Relaxed structures from a DFT study of Cd on Hf's site in HfO2 (P21/c)

They can include metastable forms and reference structures, such as a clean host or a free molecule. Learned potentials proposed many of the starting structures, and made any amorphous part.

A periodic cell (CdHf47O96, charge -1, net moment 1 μB), relaxed in HSE06:
144
Lattice="-4.2489 10.3633 -5.2169 4.2489 10.3633 5.2169 11.0918 -5.1816 -5.2374" pbc="T T T"
Hf 7.717 5.383 -8.929
O 6.167 6.548 -7.958
O 6.575 3.935 -7.833
O 6.65 9.049 -7.733
O 8.469 0.746 -7.026
O 8.475 6.05 -7.043
O 3.359 6.067 -7.038
O 8.491 11.237 -7.043
Hf 5.08 4.96 -6.759
Hf 5.099 10.15 -6.777
Cd 7.317 2.462 -6.35
Hf 2.185 7.553 -6.303
Hf 7.305 7.56 -6.329
O 9.047 -1.773 -6.055
O 3.897 3.452 -6.035
O -1.204 8.635 -6.017
O 3.877 8.694 -6.028
O 9.025 8.65 -6.037
O 9.159 3.486 -5.941
O 5.727 6.492 -5.366
O 5.724 11.621 -5.357
O 10.861 11.629 -5.379
O 10.855 -3.937 -5.348
O 10.861 1.263 -5.336
O 0.623 6.436 -5.332
O 10.858 6.441 -5.344
O 0.62 11.619 -5.323
O 5.694 1.185 -5.241
O 6.126 4.026 -5.075
O 1.096 9.108 -5.104
O 6.214 9.12 -5.131
O 2.947 12.054 -4.457
O 2.938 6.902 -4.431
O 8.05 6.898 -4.444
O -2.18 12.091 -4.413
O 8.029 12.079 -4.441
Hf 9.756 -2.376 -4.156
Hf 4.67 2.802 -4.154
Hf 4.654 7.996 -4.155
Hf 4.652 13.165 -4.151
O 8.053 1.741 -4.122
Hf 9.857 2.874 -4.126
Hf -0.472 7.986 -4.123
Hf 9.764 7.992 -4.143
Hf -0.471 13.167 -4.131
Hf 9.766 13.164 -4.143
Hf 6.78 0.148 -3.703
Hf 11.995 0.217 -3.719
Hf 1.761 5.391 -3.696
Hf 6.869 5.409 -3.716
Hf 12.018 5.418 -3.707
Hf 1.754 10.577 -3.695
Hf 6.877 10.575 -3.707
Hf 11.985 10.589 -3.68
Hf 6.862 15.756 -3.705
O 8.568 -0.888 -3.436
O 3.473 4.308 -3.415
O 8.603 4.332 -3.412
O -1.64 9.493 -3.402
O 3.468 9.49 -3.415
O 8.561 9.461 -3.419
O 8.523 14.64 -3.42
O 3.468 14.664 -3.423
O 10.321 11.616 -2.841
O 5.285 1.33 -2.684
O 10.448 1.344 -2.734
O 0.198 6.518 -2.72
O 5.306 6.52 -2.743
O 10.426 6.51 -2.735
O 0.204 11.712 -2.722
O 5.303 11.695 -2.739
O 5.292 16.886 -2.726
O 5.779 -1.328 -2.5
O 0.691 3.842 -2.506
O 5.786 3.847 -2.493
O 10.919 3.861 -2.507
O 0.675 9.033 -2.494
O 5.778 9.027 -2.516
O 10.892 9.003 -2.513
O 0.677 14.217 -2.495
O 5.771 14.208 -2.508
O 7.657 0.937 -1.903
O 2.489 0.864 -1.8
O 12.741 6.04 -1.821
O 2.508 6.057 -1.815
O 7.613 6.062 -1.81
O 2.506 11.241 -1.814
O 7.608 11.225 -1.816
O 2.503 16.412 -1.817
Hf 4.198 -0.211 -1.512
Hf -0.917 4.971 -1.531
Hf 4.218 4.965 -1.538
Hf 9.325 4.971 -1.536
Hf 4.219 10.149 -1.536
Hf -0.894 10.152 -1.514
Hf 9.363 10.181 -1.542
Hf -0.887 15.333 -1.516
Hf 4.217 15.327 -1.531
Hf 1.32 2.382 -1.081
Hf 6.424 2.39 -1.097
Hf 11.561 2.371 -1.095
Hf 11.555 7.545 -1.104
Hf 1.33 7.559 -1.087
Hf 6.444 7.567 -1.104
Hf 1.326 12.748 -1.084
Hf 6.443 12.735 -1.098
Hf 1.324 17.916 -1.091
O 3.046 3.462 -0.807
O 8.142 3.474 -0.81
O 13.271 3.464 -0.822
O 3.06 8.636 -0.815
O 8.154 8.653 -0.811
O 3.051 13.82 -0.815
O 4.88 6.435 -0.129
O 9.975 6.429 -0.124
O 4.873 11.616 -0.124
O 0.243 3.922 0.12
O 5.353 3.919 0.108
O 10.455 3.92 0.093
O 0.347 9.122 0.142
O 5.363 9.11 0.1
O 10.475 9.057 0.093
O 0.24 14.288 0.119
O 5.358 14.292 0.1
O 0.254 19.463 0.083
O 2.087 6.897 0.797
O 7.174 6.901 0.792
O 12.294 6.884 0.784
O 2.084 12.091 0.797
O 7.17 12.093 0.801
O 2.067 17.268 0.808
Hf 3.799 7.988 1.074
Hf 8.881 7.976 1.061
Hf 3.804 13.174 1.082
Hf 6.004 5.392 1.514
Hf 6.011 10.583 1.513
O 2.618 4.314 1.806
O 2.638 9.496 1.803
O 7.73 9.495 1.805
O 2.634 14.667 1.781
O 4.446 6.514 2.479
O 4.444 11.696 2.492
O 4.937 9.021 2.706
Hf 3.371 10.138 3.694

A periodic cell (CdHf47O96, charge +1, net moment 1 μB), relaxed in HSE06:
144
Lattice="-4.2489 10.3633 -5.2169 4.2489 10.3633 5.2169 11.0918 -5.1816 -5.2374" pbc="T T T"
Cd 7.685 5.261 -8.97
O 6.185 6.583 -7.845
O 6.631 9.093 -7.756
O 6.56 3.748 -7.677
O 8.482 11.236 -7.067
O 8.471 0.859 -7.046
O 3.372 6.059 -7.03
Hf 5.097 4.964 -6.753
Hf 5.035 10.177 -6.772
Hf 7.165 7.703 -6.35
Hf 7.288 2.349 -6.323
Hf 2.19 7.556 -6.313
O 9.049 3.412 -6.056
O 8.389 6.01 -6.089
O 9.012 -1.704 -6.032
O 3.892 3.466 -6.02
O 3.921 8.639 -6.019
O 9.003 8.625 -6.047
O -1.225 8.67 -5.975
O 10.817 -3.858 -5.438
O 10.854 11.572 -5.356
O 5.721 1.232 -5.348
O 10.855 1.251 -5.343
O 10.922 6.434 -5.343
O 0.625 6.452 -5.33
O 5.774 6.457 -5.261
O 0.605 11.64 -5.31
O 5.718 11.607 -5.342
O 6.193 3.896 -5.106
O 1.104 9.12 -5.099
O 6.226 9.087 -5.117
O 8.297 6.563 -4.752
O 8.053 12.033 -4.457
O 8.035 1.701 -4.428
O 2.93 6.9 -4.413
O 2.925 12.088 -4.43
Hf 9.779 -2.405 -4.162
Hf 9.871 8.011 -4.173
O -2.243 12.31 -4.199
Hf 9.746 13.162 -4.153
Hf 4.619 2.785 -4.146
Hf 9.74 2.79 -4.148
Hf -0.479 8.028 -4.106
Hf 4.624 7.974 -4.117
Hf -0.343 13.21 -4.111
Hf 4.649 13.179 -4.139
Hf 6.855 0.203 -3.715
Hf 11.973 0.233 -3.73
Hf 6.798 5.304 -3.684
Hf 1.747 5.4 -3.707
Hf 12.014 5.397 -3.7
Hf 1.764 10.577 -3.689
Hf 6.871 10.576 -3.702
Hf 12.002 10.594 -3.718
Hf 6.875 15.755 -3.708
O 8.571 -0.883 -3.427
O 3.469 4.301 -3.405
O 8.539 4.252 -3.405
O 8.533 9.344 -3.423
O 3.48 9.504 -3.421
O 3.473 14.667 -3.4
O 8.58 14.673 -3.414
O -1.511 9.604 -3.303
O 10.425 6.523 -2.763
O 10.404 11.64 -2.76
O 5.293 1.339 -2.719
O 10.408 1.344 -2.742
O 0.192 6.526 -2.72
O 5.289 6.495 -2.707
O 0.199 11.715 -2.69
O 5.314 11.693 -2.738
O 5.312 16.881 -2.733
O 5.785 -1.331 -2.498
O 0.673 3.848 -2.5
O 5.786 3.858 -2.501
O 10.876 3.86 -2.519
O 0.739 9.028 -2.455
O 5.778 9.016 -2.512
O 10.912 9.021 -2.535
O 0.686 14.23 -2.498
O 5.786 14.208 -2.508
O 7.691 6.184 -1.99
O 7.634 11.235 -1.853
O 7.6 0.887 -1.825
O 2.495 6.037 -1.809
O 12.726 6.055 -1.834
O 2.52 11.237 -1.812
O 2.521 16.44 -1.814
O 2.483 0.875 -1.735
Hf 9.335 4.975 -1.56
Hf 9.335 10.126 -1.552
Hf 4.209 -0.215 -1.509
Hf -0.906 4.972 -1.524
Hf 4.194 4.964 -1.515
Hf 4.229 10.147 -1.526
Hf -0.908 15.332 -1.53
Hf 4.231 15.343 -1.527
Hf -0.801 10.091 -1.448
Hf 1.289 2.406 -1.115
Hf 6.439 2.381 -1.09
Hf 11.538 2.376 -1.105
Hf 1.347 7.536 -1.08
Hf 6.445 7.563 -1.104
Hf 11.563 7.551 -1.1
Hf 1.368 12.737 -1.089
Hf 6.442 12.736 -1.104
Hf 1.308 17.937 -1.079
O 3.058 3.443 -0.778
O 8.125 3.513 -0.802
O 13.193 3.491 -0.813
O 3.06 8.636 -0.807
O 8.133 8.681 -0.777
O 3.057 13.839 -0.805
O 4.886 6.444 -0.114
O 9.99 6.436 -0.138
O 4.879 11.62 -0.131
O 0.144 19.362 0.005
O 0.248 3.93 0.108
O 10.452 3.916 0.097
O 5.386 3.951 0.106
O 0.253 9.091 0.125
O 5.368 9.111 0.102
O 10.465 9.095 0.089
O 0.25 14.273 0.107
O 5.367 14.292 0.104
O 7.223 6.864 0.744
O 2.092 6.883 0.796
O 12.307 6.889 0.781
O 2.096 12.085 0.802
O 7.179 12.059 0.791
O 2.05 17.315 0.833
Hf 3.802 7.986 1.079
Hf 8.905 7.994 1.076
Hf 3.802 13.171 1.075
Hf 6.034 5.424 1.531
Hf 6.001 10.564 1.527
O 2.591 4.26 1.79
O 2.617 9.479 1.808
O 7.713 9.474 1.841
O 2.626 14.684 1.797
O 4.435 6.509 2.493
O 4.46 11.699 2.466
O 4.934 9.027 2.693
Hf 3.356 10.139 3.701

A periodic cell (CdHf47O96, charge +2, net moment 2 μB), relaxed in HSE06:
144
Lattice="-4.2489 10.3633 -5.2169 4.2489 10.3633 5.2169 11.0918 -5.1816 -5.2374" pbc="T T T"
Cd 7.563 5.321 -8.987
O 6.157 6.612 -7.828
O 6.567 3.761 -7.679
O 6.633 9.105 -7.748
O 8.489 11.241 -7.071
O 8.473 0.858 -7.04
O 3.369 6.051 -7.025
Hf 5.038 10.186 -6.768
Hf 5.092 4.964 -6.741
Hf 7.279 2.348 -6.333
Hf 2.214 7.562 -6.328
Hf 7.164 7.715 -6.337
O 9.063 3.426 -6.128
O 8.405 6.02 -6.08
O 9.007 -1.699 -6.032
O 3.892 3.467 -6.016
O 3.93 8.64 -6.023
O 9.003 8.637 -6.033
O -1.227 8.698 -5.925
O 10.803 -3.841 -5.447
O 10.857 1.261 -5.351
O 5.725 1.235 -5.346
O 10.933 6.448 -5.313
O 0.617 6.463 -5.325
O 5.777 6.456 -5.253
O 0.604 11.634 -5.306
O 5.719 11.611 -5.343
O 10.873 11.577 -5.349
O 6.198 3.894 -5.108
O 1.116 9.115 -5.105
O 6.223 9.089 -5.108
O 8.298 6.576 -4.745
O 8.055 12.031 -4.457
O 8.042 1.719 -4.442
O 2.925 6.9 -4.417
O 2.923 12.088 -4.425
Hf 9.764 -2.383 -4.16
Hf 9.867 8.026 -4.158
O -2.231 12.273 -4.225
Hf 9.742 13.161 -4.153
Hf 4.627 2.777 -4.147
Hf 9.75 2.781 -4.149
Hf -0.395 7.918 -4.15
Hf 4.627 7.97 -4.11
Hf -0.346 13.21 -4.117
Hf 4.653 13.18 -4.143
Hf 6.857 0.211 -3.718
Hf 11.977 0.233 -3.729
Hf 6.803 5.303 -3.685
Hf 1.78 5.374 -3.701
Hf 12.027 5.407 -3.672
Hf 1.769 10.574 -3.695
Hf 6.868 10.58 -3.698
Hf 12.005 10.594 -3.708
Hf 6.877 15.753 -3.711
O 8.575 -0.864 -3.43
O 3.482 4.292 -3.397
O 8.557 4.26 -3.429
O 8.528 9.348 -3.411
O 3.468 9.496 -3.416
O 3.472 14.665 -3.394
O 8.588 14.68 -3.414
O -1.635 9.581 -3.248
O 10.406 11.65 -2.753
O 5.294 1.337 -2.717
O 10.41 1.353 -2.747
O 0.215 6.493 -2.722
O 5.291 6.494 -2.704
O 10.428 6.534 -2.75
O 0.13 11.657 -2.7
O 5.306 11.692 -2.737
O 5.315 16.881 -2.726
O 5.793 -1.328 -2.503
O 0.68 3.841 -2.504
O 5.796 3.857 -2.5
O 10.88 3.863 -2.521
O 0.67 9.015 -2.492
O 5.769 9.018 -2.507
O 10.913 9.034 -2.531
O 0.684 14.203 -2.497
O 5.789 14.205 -2.514
O 7.693 6.182 -1.99
O 7.633 11.24 -1.851
O 7.604 0.895 -1.829
O 2.509 6.036 -1.809
O 12.729 6.057 -1.821
O 2.486 11.227 -1.811
O 2.526 16.45 -1.8
O 2.488 0.877 -1.733
Hf 9.337 4.978 -1.562
Hf 4.215 -0.212 -1.515
Hf -0.907 4.968 -1.523
Hf 4.211 4.964 -1.506
Hf 4.225 10.149 -1.523
Hf 9.33 10.128 -1.546
Hf -0.905 15.333 -1.526
Hf 4.235 15.337 -1.539
Hf -0.76 10.129 -1.366
Hf 1.292 2.408 -1.122
Hf 6.443 2.383 -1.089
Hf 11.542 2.38 -1.105
Hf 1.355 7.527 -1.088
Hf 6.447 7.563 -1.103
Hf 11.557 7.557 -1.093
Hf 1.379 12.75 -1.075
Hf 6.442 12.734 -1.104
Hf 1.31 17.948 -1.071
O 3.06 3.448 -0.772
O 8.127 3.514 -0.804
O 13.199 3.49 -0.812
O 3.046 8.643 -0.806
O 8.13 8.685 -0.769
O 3.061 13.836 -0.805
O 4.888 6.447 -0.11
O 9.988 6.435 -0.134
O 4.875 11.625 -0.132
O 0.146 19.368 0.008
O 0.249 3.934 0.108
O 10.456 3.917 0.095
O 5.388 3.952 0.111
O 0.263 9.102 0.131
O 5.359 9.112 0.102
O 10.463 9.098 0.091
O 0.253 14.278 0.113
O 5.37 14.301 0.097
O 7.224 6.861 0.746
O 2.094 6.878 0.786
O 12.3 6.901 0.79
O 2.103 12.094 0.811
O 7.18 12.055 0.792
O 2.062 17.346 0.868
Hf 3.803 7.983 1.08
Hf 8.908 7.991 1.077
Hf 3.811 13.171 1.078
Hf 6.036 5.428 1.535
Hf 6.003 10.561 1.527
O 2.582 4.241 1.8
O 2.62 9.478 1.814
O 2.634 14.694 1.792
O 7.707 9.461 1.856
O 4.438 6.502 2.496
O 4.464 11.694 2.465
O 4.938 9.02 2.697
Hf 3.358 10.138 3.699

A periodic cell (CdHf47O96, charge +1, net moment 1 μB), relaxed in HSE06:
144
Lattice="-4.2489 10.3633 -5.2169 4.2489 10.3633 5.2169 11.0918 -5.1816 -5.2374" pbc="T T T"
Cd 7.685 5.262 -8.968
O 6.186 6.584 -7.843
O 6.631 9.094 -7.754
O 6.56 3.749 -7.675
O 8.483 11.238 -7.065
O 8.472 0.86 -7.045
O 3.372 6.06 -7.029
Hf 5.098 4.966 -6.752
Hf 5.036 10.178 -6.771
Hf 7.289 2.35 -6.321
Hf 2.191 7.557 -6.312
Hf 7.165 7.704 -6.349
O 9.05 3.413 -6.055
O 8.389 6.011 -6.088
O 9.012 -1.703 -6.031
O 3.893 3.468 -6.018
O 3.922 8.641 -6.018
O 9.003 8.627 -6.045
O -1.225 8.672 -5.974
O 10.817 -3.856 -5.437
O 10.855 11.573 -5.354
O 5.722 1.234 -5.346
O 10.856 1.252 -5.342
O 10.923 6.435 -5.342
O 0.625 6.453 -5.329
O 5.775 6.458 -5.26
O 0.605 11.641 -5.309
O 5.718 11.608 -5.341
O 6.194 3.897 -5.104
O 1.105 9.121 -5.097
O 6.227 9.088 -5.116
O 8.297 6.564 -4.751
O 8.054 12.034 -4.455
O 8.035 1.702 -4.427
O 2.93 6.901 -4.412
O 2.926 12.089 -4.428
Hf 9.779 -2.404 -4.161
Hf 9.871 8.012 -4.171
O -2.242 12.311 -4.198
Hf 9.747 13.163 -4.151
Hf 4.62 2.786 -4.145
Hf 9.741 2.791 -4.147
Hf -0.479 8.029 -4.105
Hf 4.625 7.975 -4.116
Hf -0.342 13.212 -4.11
Hf 4.65 13.181 -4.138
Hf 6.855 0.204 -3.714
Hf 11.974 0.235 -3.728
Hf 6.798 5.305 -3.683
Hf 1.748 5.402 -3.706
Hf 12.015 5.398 -3.699
Hf 1.764 10.578 -3.688
Hf 6.872 10.578 -3.701
Hf 12.002 10.595 -3.716
Hf 6.875 15.757 -3.706
O 8.572 -0.882 -3.425
O 3.47 4.302 -3.404
O 8.539 4.253 -3.404
O 8.534 9.346 -3.422
O 3.48 9.505 -3.419
O 3.474 14.668 -3.399
O 8.58 14.675 -3.413
O -1.51 9.606 -3.302
O 10.425 6.525 -2.761
O 10.404 11.641 -2.758
O 5.293 1.34 -2.717
O 10.409 1.345 -2.74
O 0.192 6.527 -2.719
O 5.289 6.496 -2.706
O 0.199 11.716 -2.689
O 5.315 11.695 -2.737
O 5.313 16.883 -2.732
O 5.786 -1.33 -2.496
O 0.674 3.849 -2.498
O 5.786 3.859 -2.5
O 10.876 3.862 -2.518
O 0.74 9.029 -2.454
O 5.778 9.018 -2.511
O 10.912 9.022 -2.533
O 0.687 14.231 -2.497
O 5.787 14.21 -2.507
O 7.691 6.186 -1.989
O 7.635 11.236 -1.851
O 7.601 0.889 -1.824
O 2.495 6.038 -1.808
O 12.727 6.056 -1.832
O 2.521 11.239 -1.811
O 2.521 16.442 -1.813
O 2.484 0.876 -1.734
Hf 9.335 4.976 -1.559
Hf 9.336 10.127 -1.551
Hf 4.21 -0.213 -1.508
Hf -0.906 4.973 -1.523
Hf 4.195 4.965 -1.513
Hf 4.23 10.148 -1.525
Hf -0.907 15.334 -1.529
Hf 4.232 15.344 -1.526
Hf -0.801 10.092 -1.446
Hf 1.289 2.407 -1.114
Hf 6.439 2.382 -1.089
Hf 11.538 2.377 -1.103
Hf 1.348 7.537 -1.079
Hf 6.445 7.564 -1.103
Hf 11.564 7.552 -1.099
Hf 1.369 12.739 -1.088
Hf 6.443 12.737 -1.103
Hf 1.308 17.938 -1.078
O 3.059 3.444 -0.777
O 8.125 3.514 -0.8
O 13.194 3.492 -0.812
O 3.06 8.637 -0.806
O 8.134 8.682 -0.776
O 3.058 13.84 -0.803
O 4.887 6.446 -0.113
O 9.991 6.437 -0.137
O 4.879 11.622 -0.13
O 0.145 19.363 0.006
O 0.249 3.931 0.109
O 10.453 3.917 0.099
O 5.387 3.952 0.107
O 0.253 9.092 0.127
O 5.368 9.112 0.103
O 10.465 9.096 0.091
O 0.251 14.275 0.109
O 5.367 14.293 0.105
O 7.223 6.866 0.745
O 2.092 6.884 0.797
O 12.308 6.89 0.782
O 2.097 12.087 0.803
O 7.179 12.06 0.793
O 2.05 17.317 0.835
Hf 3.803 7.988 1.08
Hf 8.906 7.996 1.077
Hf 3.802 13.172 1.076
Hf 6.035 5.426 1.533
Hf 6.001 10.565 1.528
O 2.591 4.262 1.792
O 2.617 9.48 1.81
O 7.713 9.476 1.843
O 2.627 14.685 1.798
O 4.436 6.511 2.495
O 4.46 11.7 2.467
O 4.934 9.028 2.694
Hf 3.356 10.14 3.702

A periodic cell (CdHf47O96), relaxed in HSE06:
144
Lattice="-4.2489 10.3633 -5.2169 4.2489 10.3633 5.2169 11.0918 -5.1816 -5.2374" pbc="T T T"
Cd 7.741 5.3 -8.997
O 6.185 6.588 -7.842
O 6.636 9.098 -7.755
O 6.569 3.752 -7.681
O 8.483 0.872 -7.054
O 3.375 6.058 -7.028
O 8.469 11.243 -7.043
Hf 5.11 4.967 -6.762
Hf 5.033 10.182 -6.774
Hf 7.166 7.705 -6.355
Hf 7.297 2.352 -6.326
Hf 2.19 7.551 -6.308
O 8.388 6.01 -6.092
O 9.008 8.619 -6.062
O 8.991 -1.686 -6.024
O 9.041 3.418 -6.025
O 3.899 3.466 -6.031
O 3.921 8.639 -6.018
O -1.225 8.675 -5.971
O 10.748 -3.844 -5.45
O 5.726 1.234 -5.354
O 10.856 11.585 -5.355
O 10.859 1.264 -5.344
O 0.634 6.434 -5.332
O 10.922 6.441 -5.343
O 5.775 6.459 -5.26
O 0.62 11.623 -5.321
O 5.72 11.61 -5.339
O 6.196 3.899 -5.108
O 1.106 9.108 -5.093
O 6.227 9.089 -5.119
O 8.298 6.565 -4.755
O 8.035 1.696 -4.425
O 2.928 6.901 -4.407
O 8.053 12.049 -4.443
O 2.936 12.082 -4.431
O -2.209 12.219 -4.367
Hf 9.787 -2.404 -4.165
Hf 4.623 2.788 -4.152
Hf 9.873 8.013 -4.178
Hf 9.761 13.173 -4.154
Hf 9.742 2.789 -4.142
Hf -0.471 8.014 -4.101
Hf 4.621 7.978 -4.117
Hf -0.493 13.164 -4.13
Hf 4.646 13.181 -4.139
Hf 6.854 0.203 -3.711
Hf 11.986 0.239 -3.726
Hf 6.799 5.307 -3.685
Hf 1.749 5.385 -3.697
Hf 12.013 5.405 -3.702
Hf 1.752 10.586 -3.694
Hf 6.874 10.581 -3.705
Hf 12.008 10.595 -3.716
Hf 6.877 15.76 -3.705
O 8.567 -0.882 -3.418
O 3.483 4.31 -3.418
O 8.537 4.251 -3.398
O 8.535 9.35 -3.431
O 3.48 9.51 -3.423
O 3.463 14.656 -3.395
O 8.584 14.682 -3.418
O -1.522 9.5 -3.251
O 10.417 6.527 -2.765
O 10.407 11.641 -2.761
O 5.294 1.342 -2.726
O 10.403 1.347 -2.734
O 0.197 6.522 -2.717
O 5.293 6.501 -2.706
O 0.177 11.691 -2.691
O 5.318 11.698 -2.738
O 5.312 16.88 -2.733
O 5.784 -1.334 -2.494
O 0.676 3.845 -2.49
O 5.792 3.861 -2.504
O 10.874 3.863 -2.515
O 5.778 9.02 -2.514
O 10.907 9.022 -2.53
O 0.672 14.215 -2.486
O 5.784 14.212 -2.507
O 0.767 9.028 -2.447
O 7.691 6.186 -1.993
O 7.634 11.23 -1.852
O 2.503 0.871 -1.803
O 7.597 0.891 -1.82
O 2.502 6.039 -1.804
O 12.712 6.055 -1.832
O 2.523 11.251 -1.82
O 2.52 16.437 -1.823
Hf 9.332 4.975 -1.558
Hf 9.336 10.126 -1.551
Hf 4.209 -0.219 -1.514
Hf -0.891 4.963 -1.517
Hf 4.206 4.964 -1.51
Hf -0.794 10.077 -1.45
Hf 4.227 10.151 -1.531
Hf -0.907 15.34 -1.541
Hf 4.222 15.338 -1.526
Hf 6.42 2.386 -1.075
Hf 11.538 2.382 -1.098
Hf 1.354 7.538 -1.078
Hf 6.441 7.561 -1.1
Hf 11.561 7.556 -1.096
Hf 1.359 12.744 -1.099
Hf 6.444 12.738 -1.106
Hf 1.311 17.937 -1.084
Hf 1.322 2.361 -1.049
O 3.058 3.458 -0.82
O 8.12 3.52 -0.795
O 13.195 3.496 -0.81
O 3.067 8.642 -0.807
O 8.133 8.673 -0.784
O 3.055 13.841 -0.793
O 4.879 6.443 -0.111
O 9.987 6.435 -0.14
O 4.88 11.62 -0.133
O 0.154 19.374 0.004
O 5.36 3.934 0.104
O 10.45 3.921 0.102
O 0.229 3.953 0.112
O 0.253 9.097 0.129
O 5.372 9.107 0.096
O 10.454 9.096 0.094
O 0.249 14.279 0.115
O 5.37 14.28 0.109
O 7.217 6.842 0.738
O 2.079 6.92 0.807
O 12.295 6.902 0.789
O 2.095 12.086 0.803
O 7.189 12.056 0.772
O 2.068 17.286 0.81
Hf 3.805 7.994 1.083
Hf 8.896 7.983 1.074
Hf 3.806 13.167 1.093
Hf 6.005 5.391 1.528
Hf 6.005 10.57 1.522
O 2.632 4.372 1.786
O 2.615 9.487 1.807
O 7.713 9.458 1.83
O 2.622 14.672 1.809
O 4.443 6.522 2.498
O 4.455 11.684 2.468
O 4.935 9.029 2.689
Hf 3.354 10.149 3.7

A periodic cell (CdHf47O96, charge -1, net moment 1 μB), relaxed in HSE06:
144
Lattice="-4.2489 10.3633 -5.2169 4.2489 10.3633 5.2169 11.0918 -5.1816 -5.2374" pbc="T T T"
Cd 7.751 5.307 -8.961
O 6.126 6.586 -7.853
O 6.558 3.744 -7.686
O 6.657 9.077 -7.739
O 8.483 0.872 -7.054
O 3.352 6.041 -7.026
O 8.477 11.25 -7.045
Hf 5.103 4.969 -6.766
Hf 5.062 10.157 -6.768
O 8.485 6.028 -6.733
Hf 7.301 2.361 -6.325
Hf 2.191 7.549 -6.312
Hf 7.213 7.623 -6.317
O 8.992 -1.69 -6.028
O 9.035 3.438 -6.023
O 3.905 3.464 -6.026
O -1.208 8.643 -6.01
O 3.913 8.635 -6.026
O 9.002 8.658 -6.049
O 10.753 -3.845 -5.452
O 5.736 1.25 -5.351
O 10.849 11.586 -5.351
O 10.857 1.26 -5.347
O 0.637 6.42 -5.34
O 5.718 6.441 -5.297
O 10.881 6.427 -5.345
O 0.626 11.617 -5.332
O 5.725 11.611 -5.341
O 6.219 3.923 -5.107
O 1.109 9.104 -5.108
O 6.214 9.098 -5.117
O 8.091 6.834 -4.518
O 8.043 1.709 -4.418
O 2.92 6.91 -4.405
O 2.934 12.084 -4.425
O 8.044 12.066 -4.435
O -2.192 12.206 -4.398
Hf 9.794 -2.41 -4.153
Hf 9.782 7.983 -4.171
Hf 9.763 13.175 -4.154
Hf 4.651 2.805 -4.148
Hf 9.755 2.799 -4.146
Hf -0.458 7.983 -4.127
Hf 4.633 7.98 -4.128
Hf -0.487 13.164 -4.14
Hf 4.649 13.171 -4.143
Hf 6.87 0.204 -3.707
Hf 11.986 0.225 -3.717
Hf 1.757 5.382 -3.696
Hf 6.859 5.38 -3.711
Hf 11.993 5.401 -3.706
Hf 1.758 10.579 -3.7
Hf 6.872 10.58 -3.705
Hf 11.988 10.574 -3.721
Hf 6.873 15.762 -3.706
O 8.583 -0.882 -3.421
O 3.488 4.316 -3.425
O 8.576 4.298 -3.422
O 8.562 9.438 -3.423
O 3.491 9.512 -3.428
O 3.474 14.668 -3.418
O 8.575 14.68 -3.428
O -1.499 9.464 -3.314
O 10.41 11.642 -2.758
O 5.303 1.334 -2.731
O 10.407 1.341 -2.736
O 0.199 6.509 -2.72
O 5.307 6.516 -2.718
O 10.406 6.513 -2.75
O 0.199 11.691 -2.709
O 5.313 11.698 -2.735
O 5.3 16.879 -2.734
O 5.787 -1.339 -2.502
O 0.673 3.843 -2.493
O 5.794 3.849 -2.508
O 10.887 3.851 -2.518
O 0.78 9.012 -2.47
O 5.786 9.024 -2.508
O 10.896 9.013 -2.523
O 0.674 14.213 -2.49
O 5.782 14.207 -2.506
O 7.631 6.081 -1.854
O 2.502 0.862 -1.804
O 7.604 0.87 -1.815
O 2.511 6.038 -1.808
O 12.71 6.055 -1.835
O 2.516 11.24 -1.813
O 7.622 11.231 -1.829
O 2.506 16.411 -1.812
Hf 4.214 -0.221 -1.521
Hf -0.895 4.958 -1.517
Hf 4.23 4.96 -1.523
Hf 9.332 4.968 -1.545
Hf -0.802 10.078 -1.499
Hf 9.338 10.137 -1.548
Hf 4.227 10.151 -1.532
Hf -0.903 15.33 -1.53
Hf 4.217 15.328 -1.531
Hf 1.325 2.36 -1.055
Hf 6.43 2.38 -1.09
Hf 11.543 2.378 -1.1
Hf 1.356 7.534 -1.081
Hf 6.439 7.558 -1.091
Hf 11.558 7.557 -1.099
Hf 1.335 12.739 -1.091
Hf 6.449 12.741 -1.097
Hf 1.309 17.932 -1.085
O 3.066 3.462 -0.83
O 8.15 3.468 -0.816
O 13.205 3.494 -0.814
O 3.071 8.635 -0.81
O 8.149 8.648 -0.805
O 3.051 13.824 -0.804
O 4.875 6.439 -0.112
O 9.983 6.438 -0.132
O 4.883 11.618 -0.13
O 0.165 19.381 0.011
O 0.233 3.948 0.112
O 5.369 3.93 0.101
O 10.452 3.925 0.101
O 0.26 9.091 0.119
O 5.369 9.109 0.099
O 10.457 9.106 0.097
O 0.24 14.267 0.113
O 5.362 14.277 0.111
O 2.079 6.913 0.806
O 7.189 6.887 0.785
O 12.288 6.907 0.792
O 2.083 12.078 0.8
O 7.191 12.076 0.789
O 2.068 17.263 0.8
Hf 3.8 7.996 1.085
Hf 8.898 7.985 1.075
Hf 3.797 13.163 1.088
Hf 6.003 5.393 1.526
Hf 6.01 10.577 1.517
O 2.636 4.364 1.787
O 2.611 9.49 1.804
O 7.728 9.483 1.808
O 2.615 14.663 1.807
O 4.445 6.527 2.497
O 4.454 11.685 2.464
O 4.934 9.033 2.69
Hf 3.356 10.152 3.7
